Relaxed surfaces of AlW2 (P-3m1)

Miller indices refer to the conventional cell with roughly a = 4.4 Å, c = 2.7 Å. A slab's termination, or an adsorbate's site, needn't be the most stable one. Unless it was free, the lattice is the bulk crystal's, which may come from another functional.

A (01-11) slab (4 Al and 8 W atoms), relaxed in RPBE:
12
Lattice="4.4821 0 0 -2.2411 4.7572 0 0 0 21.62" pbc="T T F"
Al 0 1.632 7.182
W 2.241 0.019 7.494
W 2.241 3.286 7.608
W 2.241 1.514 9.618
W 0 0.034 9.728
Al 0 3.134 9.656
W 2.241 3.159 11.892
Al 2.241 0.059 11.964
W 0 1.679 12.002
W 2.241 4.664 14.012
W 0 3.174 14.126
Al 2.241 1.561 14.438

A (01-11) slab with H added as an adsorbate (12 Al, 1 H and 24 W atoms), relaxed in RPBE with the first 18 atoms held:
37
Lattice="-6.7232 4.7572 0 -6.7232 -4.7572 0 0 0 21.62" pbc="T T F"
Al -6.723 -3.125 5.932
Al -8.964 1.632 5.932
Al -4.482 1.632 5.932
W -11.205 0.019 6.244
W -6.723 0.019 6.244
W -2.241 0.019 6.244
W -8.964 -1.471 6.358
W -4.482 -1.471 6.358
W -6.723 3.286 6.358
Al -6.723 -1.623 8.406
W -11.205 1.514 8.368
W -6.723 1.514 8.368
W -2.241 1.514 8.368
Al -8.964 3.134 8.406
Al -4.482 3.134 8.406
W -6.723 -4.723 8.478
W -8.964 0.034 8.478
W -4.482 0.034 8.478
W -8.981 -1.608 10.644
W -4.493 -1.61 10.648
W -6.734 3.153 10.641
Al -6.733 0.035 10.708
Al -11.219 0.052 10.701
Al -2.254 0.059 10.701
W -8.971 1.672 10.746
W -6.737 -3.077 10.752
W -4.495 1.676 10.763
W -6.746 4.676 12.748
W -8.986 -0.098 12.755
W -4.501 -0.136 12.813
W -6.762 -1.595 12.926
W -2.277 -1.582 12.861
W -4.514 3.186 12.881
Al -6.748 1.585 13.117
Al -11.222 1.52 13.168
Al -2.285 1.553 13.173
H -5.656 -0.706 14.179

A (01-11) slab with H added as an adsorbate (12 Al, 1 H and 24 W atoms), relaxed in RPBE with the first 18 atoms held:
37
Lattice="-6.7232 4.7572 0 -6.7232 -4.7572 0 0 0 21.62" pbc="T T F"
Al -6.723 -3.125 5.932
Al -8.964 1.632 5.932
Al -4.482 1.632 5.932
W -11.205 0.019 6.244
W -6.723 0.019 6.244
W -2.241 0.019 6.244
W -8.964 -1.471 6.358
W -4.482 -1.471 6.358
W -6.723 3.286 6.358
Al -6.723 -1.623 8.406
W -11.205 1.514 8.368
W -6.723 1.514 8.368
W -2.241 1.514 8.368
Al -8.964 3.134 8.406
Al -4.482 3.134 8.406
W -6.723 -4.723 8.478
W -8.964 0.034 8.478
W -4.482 0.034 8.478
W -8.949 -1.604 10.635
W -4.497 -1.604 10.635
Al -11.202 0.044 10.699
Al -2.244 0.044 10.699
Al -6.723 0.065 10.71
W -8.977 1.669 10.741
W -4.47 1.669 10.741
W -6.723 3.156 10.653
W -6.723 -3.086 10.792
W -8.968 -0.075 12.762
W -4.478 -0.075 12.762
W -6.723 4.594 12.766
W -8.965 3.141 12.866
W -4.481 3.141 12.866
W -6.723 -1.535 12.956
Al -8.957 -3.174 13.122
Al -4.489 -3.174 13.122
Al -6.723 1.534 13.247
H -6.723 -2.344 14.527
